Trigonal Zr2CrFe3 from first principles

This crystal was derived from Zr2VFe3 (R-3m; itself a constructed crystal) by replacing V by Cr.

r2SCAN: meta-GGA DFT (our DFT code), gave the structure
HSE06: hybrid DFT (our DFT code), relaxed for itself
PBEsol: plane-wave DFT (our DFT code), relaxed for itself
PBEsol+SOC: plane-wave DFT (VASP), at the r2SCAN geometry

Computing times, on virtual CPUs of a shared AMD EPYC server
Method | k-points | One run
r2SCAN (our DFT code) | 9×9×9 | 2 min on 1 CPU
PBEsol (our DFT code) | 9×9×9 | 51 s on 1 CPU
PBEsol+SOC (VASP) | 9×9×9 | not given
mTASK (VASP) | 9×9×9 | not given
r2SCAN (our DFT code, second run) | 9×9×9 | 53 s on 1 CPU
HSE06 (our DFT code) | 7×7×7 | 48 s on 8 CPUs
PBEsol+DMFT (w2dynamics) | 10×10×10 | not given
One run is the wall time to compute the 6-atom cell from scratch, at fixed geometry with those k-points, plus any analysis of its bands, orbitals and charges, which differs between methods. DMFT's k-points and times are for primitive cells, which can have fewer atoms, and one run covers its bands and all the iterations of its loop.

r2SCAN tends to overstate a metal's moments. HSE06 tends to make a metal's bands too wide and its moments too large, so a GGA is often nearer to measurement. The density of states is a broadened average over interpolated bands, and can be 20% or more from the value at the Fermi level itself. Bulk Zr2CrFe3 was computed with parallel spins. At its relaxed geometry under PBEsol, one antiparallel start ends about 15 meV per magnetic atom lower, so the moment, gap and stability given are not the ground state's. That test may not hold for r2SCAN, which finds much larger moments. A review of the runs doubts the spin moment per atom from PBEsol+SOC (VASP), as the result may owe much to the strain of another method's geometry.

Property | Method and value
Formation energy (eV/atom) | PBEsol gives −0.234
Spin moment per atom (μB) | HSE06 gives 1.53, PBEsol gives 0.29, PBEsol+SOC gives 0.71
Volume per atom (Å³) | PBEsol gives 13.66
Bulk modulus (GPa) | PBEsol gives 193
Density of states at E_F (states/eV per atom) | HSE06 gives 0.46, PBEsol gives 1.17, PBEsol+SOC gives 1.21
Shear modulus (GPa) | PBEsol gives 62
Debye temperature from elasticity (K) | PBEsol gives 388

The machine-learned potential PET-OMat-S disagrees on the bulk modulus, giving 115 GPa. The hybrid HSE06 in the program VASP has no result, as it failed a test of convergence. Dynamical mean-field theory (PBEsol+DMFT in w2dynamics; U = 4.5 eV and J = 0.7 eV on Cr d; U = 6.6 eV and J = 0.82 eV on Fe d) describes the paramagnet at 600 K. Such results depend on U and J. The paramagnet is a metal whose quasiparticles are damped, so its mass enhancement is rough. It has a mass enhancement of 2.1 and unscreened d moments of up to 0.9 μB.

At 0 K, r2SCAN finds no imaginary vibration at the zone centre.

{"space_group": "R-3m (No. 166, hexagonal axes)", "abc_angstrom": [5.043, 5.043, 12.423], "angles": [90, 90, 120], "sites": [["Cr", "3a", 0, 0, 0], ["Fe", "9d", 0, 0.5, 0.5], ["Zr", "6c", 0, 0, 0.375]]}